Relaxed structures: Fm-3m Li2Te(111) on F-43m CdTe(111)A

4 cells of Li2Te(111) on 4 of CdTe(111)A, with [01-1] along [10-1]; the film is strained by +0.7% and +0.7% in the plane and −0.2% along its normal. The learned potential PET-MAD placed the film on the substrate, for up to three pairs of terminations. DFT then relaxed up to 6 Å on each side of the interface, with the rest of the substrate held and the rest of the film rigid, and the same atoms of each slab alone.

The interface (24 Cd, 40 Li and 44 Te atoms), relaxed in r2SCAN+rVV10:
108
Lattice="9.2304 0 0 -4.6152 7.9938 0 0 0 53.76" pbc="T T F"
Cd 4.575 2.646 7.414
Te 0.01 0.002 8.049
Te 6.877 3.972 8.222
Te 4.629 0.021 8.278
Te 2.324 4 8.279
Cd 2.152 1.244 9.303
Cd 7.095 1.246 9.297
Cd -0.046 5.311 9.289
Cd 4.617 5.52 9.298
Te 2.308 1.332 12.118
Te 6.923 1.332 12.118
Te 0 5.329 12.118
Te 4.615 5.329 12.118
Cd 0 2.665 13.06
Cd 4.615 2.665 13.06
Cd -2.308 6.662 13.06
Cd 2.308 6.662 13.06
Te 0 2.665 15.886
Te 4.615 2.665 15.886
Te -2.308 6.662 15.886
Te 2.308 6.662 15.886
Cd 0 0 16.828
Cd 4.615 0 16.828
Cd -2.308 3.997 16.828
Cd 2.308 3.997 16.828
Te 0 0 19.654
Te 4.615 0 19.654
Te -2.308 3.997 19.654
Te 2.308 3.997 19.654
Cd 2.308 1.332 20.596
Cd 6.923 1.332 20.596
Cd 0 5.329 20.596
Cd 4.615 5.329 20.596
Te 2.289 1.327 23.407
Te 6.925 1.325 23.407
Te -0.013 5.33 23.423
Te 4.605 5.342 23.407
Cd 4.61 2.664 24.268
Cd -0.006 2.673 24.363
Cd -2.308 6.657 24.37
Cd 2.29 6.653 24.365
Te 4.607 2.665 27.115
Te -0.01 2.415 27.161
Te -2.569 6.808 27.166
Te 2.516 6.789 27.163
Cd -2.167 4.097 27.71
Cd 2.153 4.081 27.715
Cd -0.02 7.814 27.71
Li -0.016 2.539 29.936
Li 4.6 2.66 29.931
Li -2.429 6.718 29.94
Li 2.395 6.717 29.938
Te 2.285 3.996 30.777
Te 6.911 3.997 30.776
Te -0.018 7.984 30.777
Te 4.597 7.99 30.941
Li -0.019 5.326 31.709
Li 2.266 1.316 31.761
Li 6.927 1.316 31.762
Li 4.597 5.352 31.762
Li 2.29 3.992 33.634
Li 6.902 3.992 33.632
Li -0.019 7.992 33.633
Li 4.596 7.99 33.66
Te -0.021 5.326 34.525
Te 2.299 1.337 34.556
Te 6.89 1.337 34.556
Te 4.595 5.312 34.556
Li -0.022 2.662 35.486
Li 4.593 2.662 35.486
Li -2.33 6.659 35.486
Li 2.286 6.659 35.486
Li 2.286 1.33 37.354
Li 6.901 1.33 37.354
Li -0.022 5.327 37.354
Li 4.593 5.327 37.354
Te -0.022 2.662 38.288
Te 4.593 2.662 38.288
Te -2.33 6.659 38.288
Te 2.286 6.659 38.288
Li 2.286 3.995 39.222
Li 6.901 3.995 39.222
Li -0.022 7.992 39.222
Li 4.593 7.992 39.222
Li -0.022 2.662 41.09
Li 4.593 2.662 41.09
Li -2.33 6.659 41.09
Li 2.286 6.659 41.09
Te 2.286 3.995 42.024
Te 6.901 3.995 42.024
Te -0.022 7.992 42.024
Te 4.593 7.992 42.024
Li 2.286 1.329 42.954
Li 6.901 1.329 42.954
Li -0.022 5.325 42.954
Li 4.593 5.325 42.954
Li 4.593 0.007 44.805
Li 9.208 0.007 44.805
Li 2.285 4.004 44.805
Li 6.9 4.004 44.805
Te 2.287 1.335 45.762
Te 6.902 1.335 45.762
Te -0.021 5.332 45.762
Te 4.594 5.332 45.762
Li -0.021 2.67 46.411
Li 4.594 2.67 46.411
Li -2.329 6.667 46.411
Li 2.286 6.667 46.411

The strained slab of Fm-3m Li2Te(111) alone (40 Li and 20 Te atoms), relaxed in r2SCAN+rVV10:
60
Lattice="9.2304 0 0 -4.6152 7.9938 0 0 0 30.24" pbc="T T F"
Li -0.015 2.663 7.012
Li 4.6 2.663 7.012
Li -2.323 6.66 7.012
Li 2.293 6.66 7.012
Te 2.291 3.994 7.663
Te 6.906 3.994 7.663
Te -0.017 7.991 7.663
Te 4.599 7.991 7.663
Li 2.291 1.329 8.621
Li 6.906 1.329 8.621
Li -0.017 5.326 8.621
Li 4.598 5.326 8.621
Li 2.288 3.993 10.466
Li 6.904 3.993 10.466
Li -0.019 7.99 10.466
Li 4.596 7.99 10.466
Te 2.286 1.328 11.403
Te 6.902 1.328 11.403
Te -0.021 5.325 11.403
Te 4.594 5.325 11.403
Li -0.022 2.661 12.303
Li 4.593 2.661 12.303
Li -2.329 6.658 12.303
Li 2.286 6.658 12.303
Li 2.286 1.328 14.171
Li 6.901 1.328 14.171
Li -0.022 5.325 14.171
Li 4.593 5.325 14.171
Te -0.022 2.661 15.105
Te 4.593 2.661 15.105
Te -2.329 6.658 15.105
Te 2.286 6.658 15.105
Li 2.286 3.993 16.039
Li 6.901 3.993 16.039
Li -0.022 7.99 16.039
Li 4.593 7.99 16.039
Li -0.022 2.661 17.907
Li 4.593 2.661 17.907
Li -2.329 6.658 17.907
Li 2.286 6.658 17.907
Te 2.286 3.993 18.841
Te 6.901 3.993 18.841
Te -0.022 7.99 18.841
Te 4.593 7.99 18.841
Li 2.286 1.327 19.771
Li 6.901 1.327 19.771
Li -0.022 5.324 19.771
Li 4.594 5.324 19.771
Li 4.593 0.005 21.622
Li 9.208 0.005 21.622
Li 2.285 4.002 21.622
Li 6.901 4.002 21.622
Te 2.287 1.334 22.578
Te 6.902 1.334 22.578
Te -0.021 5.33 22.578
Te 4.595 5.33 22.578
Li -0.021 2.668 23.228
Li 4.594 2.668 23.228
Li -2.329 6.665 23.228
Li 2.287 6.665 23.228

The interface (24 Cd, 40 Li and 44 Te atoms), relaxed in r2SCAN+rVV10:
108
Lattice="9.2304 0 0 -4.6152 7.9938 0 0 0 53.76" pbc="T T F"
Te 4.694 0.045 6.521
Te 9.175 0.044 6.52
Te 6.935 3.925 6.516
Cd 2.319 0.763 7.724
Cd 6.935 1.339 7.743
Cd -0.489 5.624 7.725
Cd 5.13 5.624 7.731
Te 2.308 1.342 10.479
Te 0.007 5.325 10.482
Te 4.607 5.325 10.483
Te 6.923 1.333 10.56
Cd 0 2.665 11.439
Cd 4.615 2.665 11.439
Cd -2.308 6.662 11.439
Cd 2.308 6.662 11.439
Te 0 2.665 14.265
Te 4.615 2.665 14.265
Te -2.308 6.662 14.265
Te 2.308 6.662 14.265
Cd 0 0 15.208
Cd 4.615 0 15.208
Cd -2.308 3.997 15.208
Cd 2.308 3.997 15.208
Te 0 0 18.034
Te 4.615 0 18.034
Te -2.308 3.997 18.034
Te 2.308 3.997 18.034
Cd 2.308 1.332 18.976
Cd 6.923 1.332 18.976
Cd 0 5.329 18.976
Cd 4.615 5.329 18.976
Te 2.308 1.332 21.802
Te 6.923 1.332 21.802
Te 0 5.329 21.802
Te 4.615 5.329 21.802
Cd 2.309 6.66 22.523
Cd 0.012 2.666 22.766
Cd -2.298 6.665 22.761
Cd 4.59 2.645 22.911
Te 2.434 6.729 25.255
Te 0.1 2.798 25.614
Te -2.095 6.649 25.604
Cd 0.148 0.043 25.701
Te 4.391 2.545 25.887
Cd 6.789 3.902 25.954
Cd 2.283 4.378 26.919
Cd 0.359 7.816 26.921
Te 1.004 5.916 28.832
Li 2.825 6.796 30.802
Li 0.571 2.832 30.939
Li -1.675 6.77 30.898
Li 5.185 2.803 31.098
Te 0.575 0.129 31.528
Te -1.744 4.123 31.662
Te 2.886 4.113 31.689
Te 5.162 0.183 31.762
Li 7.524 1.448 32.618
Li 2.837 1.457 32.638
Li 0.58 5.477 32.648
Li 5.183 5.497 32.601
Li 0.573 0.129 34.425
Li 5.182 0.148 34.533
Li -1.742 4.126 34.471
Li 2.888 4.125 34.492
Te 2.862 1.464 35.432
Te 7.507 1.464 35.419
Te 0.571 5.462 35.43
Te 5.188 5.472 35.411
Li 0.57 2.8 36.351
Li 5.185 2.8 36.351
Li -1.738 6.797 36.351
Li 2.877 6.797 36.351
Li 2.877 1.468 38.219
Li 7.493 1.468 38.219
Li 0.57 5.465 38.219
Li 5.185 5.465 38.219
Te 0.57 2.8 39.153
Te 5.185 2.8 39.153
Te -1.738 6.797 39.153
Te 2.877 6.797 39.153
Li 0.57 0.136 40.087
Li 5.185 0.136 40.087
Li -1.738 4.132 40.087
Li 2.877 4.132 40.087
Li 0.57 2.8 41.956
Li 5.185 2.8 41.956
Li -1.738 6.797 41.956
Li 2.877 6.797 41.956
Te 0.57 0.136 42.89
Te 5.185 0.136 42.89
Te -1.738 4.132 42.89
Te 2.877 4.132 42.89
Li 2.878 1.466 43.819
Li 7.493 1.466 43.819
Li 0.57 5.463 43.819
Li 5.185 5.463 43.819
Li 0.569 0.145 45.67
Li 5.185 0.145 45.67
Li -1.738 4.142 45.67
Li 2.877 4.142 45.67
Te 2.878 1.473 46.627
Te 7.494 1.473 46.627
Te 0.571 5.47 46.627
Te 5.186 5.47 46.627
Li 0.571 2.808 47.277
Li 5.186 2.808 47.277
Li -1.737 6.805 47.277
Li 2.878 6.805 47.277
